Relaxed structures: Fm-3m Na2O(111) on Pm-3m CsBr(110)

10 cells of Na2O(111) on 5 of CsBr(110), with [21-3] along [1-1-2]; the film is strained by +4.7% and −4.6% in the plane and +0.3% along its normal. The learned potential PET-MAD placed the film on the substrate, for up to three pairs of terminations. DFT then relaxed up to 6 Å on each side of the interface, with the rest of the substrate held and the rest of the film rigid, and the same atoms of each slab alone.

The interface (30 Br, 30 Cs, 120 Na and 60 O atoms), relaxed in r2SCAN+rVV10:
240
Lattice="-8.5418 6.04 0 -4.2709 -12.0799 0 0 0 50.4" pbc="T T F"
Cs -4.271 -9.061 7.515
Br -10.678 -6.044 7.501
Br -6.407 -6.045 7.501
Br -2.136 -6.044 7.501
Cs -8.541 -3.021 7.515
Cs -4.271 -3.021 7.515
Br -6.407 -0.005 7.501
Br -2.136 -0.004 7.501
Cs -8.541 3.019 7.515
Cs -4.271 3.019 7.515
Br -6.415 -9.062 10.519
Cs -12.802 -6.031 10.525
Cs -8.531 -6.031 10.525
Cs -4.26 -6.031 10.525
Br -10.686 -3.022 10.519
Br -6.415 -3.022 10.519
Br -2.144 -3.022 10.519
Cs -8.531 0.009 10.525
Cs -4.26 0.009 10.525
Br -6.415 3.018 10.519
Cs -4.271 -9.06 13.555
Br -10.677 -6.04 13.555
Br -6.406 -6.04 13.555
Br -2.135 -6.04 13.555
Cs -8.542 -3.02 13.555
Cs -4.271 -3.02 13.555
Br -6.406 0 13.555
Br -2.135 0 13.555
Cs -8.542 3.02 13.555
Cs -4.271 3.02 13.555
Br -6.406 -9.06 16.575
Cs -8.542 -6.04 16.575
Cs -4.271 -6.04 16.575
Br -10.677 -3.02 16.575
Br -6.406 -3.02 16.575
Br -2.135 -3.02 16.575
Cs -8.542 0 16.575
Cs -4.271 0 16.575
Cs 0 0 16.575
Br -6.406 3.02 16.575
Cs -4.275 -9.055 19.612
Cs -8.539 -9.036 19.596
Br -10.692 -6.037 19.613
Br -6.417 -6.049 19.612
Br -2.146 -6.044 19.603
Cs -8.549 -3.042 19.583
Cs -4.274 -3.041 19.623
Br -6.415 -0.004 19.573
Br -2.131 0.006 19.609
Cs -8.569 3.027 19.612
Br -6.432 -3.009 22.532
Cs -4.263 0.048 22.53
Br -6.422 3.006 22.501
Br -6.385 -9.062 22.617
Br -10.664 -3.041 22.571
Cs -8.58 -0.044 22.555
Cs -4.322 -6.09 22.706
Cs -12.787 -6.014 22.671
Cs -8.552 -6.014 22.69
Br -2.183 -3.005 22.658
Na -7.567 -3.133 25.274
Na -11.352 -2.084 25.309
Na -0.833 -2.076 25.345
Na -5.547 2.885 25.32
Na -5.948 -10.29 25.412
Na -3.64 -4.197 25.445
Na -6.684 -6.871 25.483
Na -10.585 -5.512 25.573
Na -4.573 -0.782 25.644
Na -8.368 0.528 25.736
O -4.396 -6.364 26.014
O -8.265 -5.2 26.096
O -9.087 -1.533 26.235
O -2.309 -0.319 26.171
O -7.016 4.539 26.232
O -3.58 -10.012 26.283
O -6.122 0.86 26.273
O -7.413 -8.767 26.352
O -1.405 -3.974 26.379
O -5.21 -2.752 26.379
Na -5.08 -8.397 27.045
Na -8.997 -7.234 27.03
Na -2.198 -6.029 26.997
Na -5.979 -4.763 26.964
Na -9.785 -3.534 27.048
Na -0.089 0.035 27.002
Na -2.947 -2.356 27.143
Na -6.833 -1.238 27.091
Na -3.884 1.322 27.061
Na -7.689 2.565 27.111
Na -4.387 -6.309 28.611
Na -8.204 -5.136 28.583
Na -12.063 -3.934 28.615
Na -9.091 -1.474 28.638
Na -2.255 -0.256 28.638
Na -6.093 0.913 28.635
Na -6.955 4.594 28.64
Na -7.36 -8.727 28.653
Na -5.22 -2.722 28.678
Na -9.926 2.097 28.675
O -4.258 -11.973 29.424
O -5.076 -8.336 29.418
O -8.945 -7.128 29.422
O -2.129 -5.954 29.42
O -5.953 -4.751 29.399
O -9.774 -3.526 29.404
O -6.81 -1.108 29.443
O -3.815 1.315 29.433
O -7.645 2.53 29.442
O -2.945 -2.302 29.461
Na -5.799 -10.367 30.233
Na -2.826 -7.974 30.227
Na -6.661 -6.752 30.236
Na -10.491 -5.535 30.235
Na -3.667 -4.346 30.242
Na -7.524 -3.143 30.225
Na -0.685 -1.916 30.238
Na -4.525 -0.708 30.243
Na -8.357 0.492 30.245
Na -5.383 2.918 30.227
Na -5.051 -8.303 31.808
Na -8.895 -7.095 31.808
Na -12.739 -5.887 31.808
Na -5.906 -4.679 31.808
Na -9.749 -3.471 31.808
Na -2.916 -2.263 31.808
Na -6.76 -1.055 31.808
Na -10.604 0.153 31.808
Na -3.77 1.361 31.808
Na -7.614 2.569 31.808
O -5.77 -10.333 32.605
O -6.624 -6.709 32.605
O -10.468 -5.501 32.605
O -3.635 -4.293 32.605
O -7.478 -3.085 32.605
O -11.322 -1.877 32.605
O -4.489 -0.669 32.605
O -8.332 0.539 32.605
O -5.343 2.955 32.605
O -9.187 4.163 32.605
Na -7.345 -8.738 33.402
Na -4.355 -6.322 33.402
Na -8.199 -5.114 33.402
Na -12.043 -3.906 33.402
Na -5.21 -2.698 33.402
Na -9.053 -1.49 33.402
Na -2.22 -0.283 33.402
Na -6.064 0.925 33.402
Na -9.908 2.134 33.402
Na -6.918 4.55 33.402
Na -5.763 -10.316 34.971
Na -6.617 -6.692 34.971
Na -10.461 -5.484 34.971
Na -3.628 -4.276 34.971
Na -7.472 -3.068 34.971
Na -11.316 -1.86 34.971
Na -4.482 -0.652 34.971
Na -8.326 0.556 34.971
Na -5.336 2.972 34.971
Na -9.18 4.18 34.971
O -7.336 -8.722 35.768
O -4.346 -6.306 35.768
O -8.19 -5.098 35.768
O -12.034 -3.89 35.768
O -5.2 -2.682 35.768
O -9.044 -1.474 35.768
O -2.211 -0.266 35.768
O -6.055 0.942 35.768
O -9.899 2.15 35.768
O -6.909 4.566 35.768
Na -5.067 -8.336 36.565
Na -8.911 -7.128 36.565
Na -12.755 -5.92 36.565
Na -5.921 -4.712 36.565
Na -9.765 -3.504 36.565
Na -2.932 -2.296 36.565
Na -6.776 -1.088 36.565
Na -10.619 0.12 36.565
Na -3.786 1.328 36.565
Na -7.63 2.536 36.565
Na -7.329 -8.706 38.135
Na -4.34 -6.29 38.135
Na -8.184 -5.082 38.135
Na -12.027 -3.874 38.135
Na -5.194 -2.666 38.135
Na -9.038 -1.458 38.135
Na -2.204 -0.25 38.135
Na -6.048 0.958 38.135
Na -9.892 2.166 38.135
Na -6.902 4.582 38.135
O -5.039 -8.311 38.926
O -8.883 -7.103 38.926
O -12.727 -5.895 38.926
O -5.894 -4.687 38.926
O -9.737 -3.479 38.926
O -2.904 -2.271 38.926
O -6.748 -1.063 38.926
O -10.591 0.145 38.926
O -3.758 1.353 38.926
O -7.602 2.561 38.926
Na -5.757 -10.335 39.716
Na -6.611 -6.711 39.716
Na -10.455 -5.503 39.716
Na -3.622 -4.295 39.716
Na -7.465 -3.087 39.716
Na -11.309 -1.879 39.716
Na -4.476 -0.671 39.716
Na -8.319 0.537 39.716
Na -5.33 2.953 39.716
Na -9.174 4.161 39.716
Na -4.998 -8.254 41.282
Na -8.841 -7.046 41.282
Na -12.685 -5.838 41.282
Na -5.852 -4.63 41.282
Na -9.696 -3.422 41.282
Na -2.862 -2.214 41.282
Na -6.706 -1.006 41.282
Na -10.55 0.202 41.282
Na -3.716 1.41 41.282
Na -7.56 2.618 41.282
O -5.717 -10.28 42.089
O -6.571 -6.656 42.089
O -10.415 -5.448 42.089
O -3.581 -4.24 42.089
O -7.425 -3.032 42.089
O -11.269 -1.824 42.089
O -4.435 -0.616 42.089
O -8.279 0.592 42.089
O -5.289 3.008 42.089
O -9.133 4.216 42.089
Na -7.255 -8.663 42.923
Na -4.266 -6.247 42.923
Na -8.11 -5.039 42.923
Na -11.954 -3.831 42.923
Na -5.12 -2.623 42.923
Na -8.964 -1.415 42.923
Na -2.13 -0.207 42.923
Na -5.974 1.001 42.923
Na -9.818 2.209 42.923
Na -6.828 4.625 42.923

The strained slab of Fm-3m Na2O(111) alone (120 Na and 60 O atoms), relaxed in r2SCAN+rVV10:
180
Lattice="-8.5418 6.04 0 -4.2709 -12.0799 0 0 0 30.72" pbc="T T F"
Na -5.87 -10.405 6.62
Na -2.881 -7.989 6.619
Na -6.723 -6.781 6.62
Na -10.567 -5.573 6.62
Na -3.735 -4.365 6.62
Na -7.58 -3.157 6.619
Na -0.746 -1.949 6.619
Na -4.588 -0.741 6.62
Na -8.431 0.467 6.621
Na -5.444 2.883 6.619
O -3.566 -9.999 7.443
O -7.409 -8.791 7.444
O -4.42 -6.375 7.443
O -8.264 -5.167 7.443
O -1.43 -3.959 7.443
O -5.273 -2.751 7.443
O -9.118 -1.543 7.442
O -2.285 -0.335 7.442
O -6.128 0.873 7.442
O -6.982 4.497 7.442
Na -4.283 -12.027 8.239
Na -5.138 -8.403 8.24
Na -8.981 -7.195 8.239
Na -2.148 -5.987 8.238
Na -5.993 -4.778 8.239
Na -9.836 -3.57 8.24
Na -3.002 -2.363 8.239
Na -6.845 -1.156 8.239
Na -3.857 1.262 8.24
Na -7.701 2.47 8.24
Na -3.528 -9.947 9.811
Na -7.371 -8.739 9.812
Na -4.382 -6.323 9.811
Na -8.226 -5.115 9.811
Na -1.393 -3.907 9.811
Na -5.235 -2.699 9.812
Na -9.079 -1.49 9.811
Na -2.247 -0.283 9.81
Na -6.092 0.925 9.81
Na -6.944 4.549 9.811
O -4.239 -11.973 10.614
O -5.093 -8.348 10.614
O -8.938 -7.141 10.614
O -2.104 -5.933 10.614
O -5.948 -4.724 10.614
O -9.792 -3.516 10.614
O -2.958 -2.308 10.614
O -6.802 -1.1 10.614
O -3.812 1.316 10.614
O -7.656 2.523 10.614
Na -5.806 -10.375 11.413
Na -2.817 -7.959 11.412
Na -6.661 -6.75 11.413
Na -10.505 -5.542 11.413
Na -3.671 -4.335 11.413
Na -7.516 -3.127 11.412
Na -0.681 -1.919 11.412
Na -4.525 -0.71 11.412
Na -8.369 0.497 11.413
Na -5.38 2.913 11.412
Na -5.05 -8.296 12.983
Na -8.894 -7.087 12.983
Na -12.738 -5.88 12.983
Na -5.904 -4.671 12.983
Na -9.748 -3.463 12.983
Na -2.914 -2.256 12.983
Na -6.758 -1.048 12.983
Na -10.602 0.161 12.983
Na -3.769 1.369 12.983
Na -7.612 2.576 12.983
O -5.768 -10.325 13.779
O -6.623 -6.701 13.779
O -10.466 -5.493 13.779
O -3.633 -4.285 13.779
O -7.477 -3.077 13.779
O -11.321 -1.869 13.779
O -4.487 -0.661 13.779
O -8.331 0.547 13.779
O -5.341 2.963 13.779
O -9.185 4.171 13.779
Na -7.343 -8.731 14.577
Na -4.354 -6.315 14.577
Na -8.197 -5.107 14.577
Na -12.041 -3.899 14.577
Na -5.208 -2.691 14.577
Na -9.052 -1.483 14.577
Na -2.218 -0.275 14.577
Na -6.062 0.933 14.577
Na -9.906 2.141 14.577
Na -6.916 4.557 14.577
Na -5.762 -10.309 16.146
Na -6.616 -6.685 16.146
Na -10.46 -5.477 16.146
Na -3.626 -4.269 16.146
Na -7.47 -3.061 16.146
Na -11.314 -1.853 16.146
Na -4.48 -0.645 16.146
Na -8.324 0.563 16.146
Na -5.335 2.979 16.146
Na -9.178 4.187 16.146
O -7.334 -8.714 16.942
O -4.345 -6.299 16.942
O -8.189 -5.091 16.942
O -12.032 -3.883 16.942
O -5.199 -2.675 16.942
O -9.043 -1.467 16.942
O -2.209 -0.259 16.942
O -6.053 0.949 16.942
O -9.897 2.157 16.942
O -6.907 4.573 16.942
Na -5.066 -8.328 17.74
Na -8.909 -7.12 17.74
Na -12.753 -5.912 17.74
Na -5.92 -4.704 17.74
Na -9.764 -3.496 17.74
Na -2.93 -2.288 17.74
Na -6.774 -1.08 17.74
Na -10.618 0.128 17.74
Na -3.784 1.336 17.74
Na -7.628 2.544 17.74
Na -7.328 -8.698 19.309
Na -4.338 -6.282 19.309
Na -8.182 -5.074 19.309
Na -12.026 -3.866 19.309
Na -5.192 -2.658 19.309
Na -9.036 -1.45 19.309
Na -2.203 -0.242 19.309
Na -6.046 0.966 19.309
Na -9.89 2.174 19.309
Na -6.901 4.59 19.309
O -5.038 -8.304 20.101
O -8.882 -7.096 20.101
O -12.725 -5.888 20.101
O -5.892 -4.68 20.101
O -9.736 -3.472 20.101
O -2.902 -2.264 20.101
O -6.746 -1.056 20.101
O -10.59 0.152 20.101
O -3.757 1.36 20.101
O -7.6 2.568 20.101
Na -5.755 -10.327 20.89
Na -6.61 -6.703 20.89
Na -10.453 -5.495 20.89
Na -3.62 -4.287 20.89
Na -7.464 -3.079 20.89
Na -11.308 -1.871 20.89
Na -4.474 -0.663 20.89
Na -8.318 0.545 20.89
Na -5.328 2.961 20.89
Na -9.172 4.169 20.89
Na -4.996 -8.246 22.457
Na -8.84 -7.038 22.457
Na -12.684 -5.831 22.457
Na -5.85 -4.622 22.457
Na -9.694 -3.414 22.457
Na -2.86 -2.206 22.457
Na -6.704 -0.998 22.457
Na -10.548 0.209 22.457
Na -3.715 1.417 22.457
Na -7.558 2.625 22.457
O -5.715 -10.272 23.264
O -6.569 -6.648 23.264
O -10.413 -5.44 23.264
O -3.579 -4.232 23.264
O -7.423 -3.024 23.264
O -11.267 -1.816 23.264
O -4.434 -0.608 23.264
O -8.277 0.6 23.264
O -5.288 3.016 23.264
O -9.132 4.224 23.264
Na -7.254 -8.655 24.098
Na -4.264 -6.239 24.098
Na -8.108 -5.031 24.098
Na -11.952 -3.823 24.098
Na -5.118 -2.615 24.098
Na -8.962 -1.407 24.098
Na -2.129 -0.199 24.098
Na -5.973 1.009 24.098
Na -9.816 2.217 24.098
Na -6.827 4.633 24.098
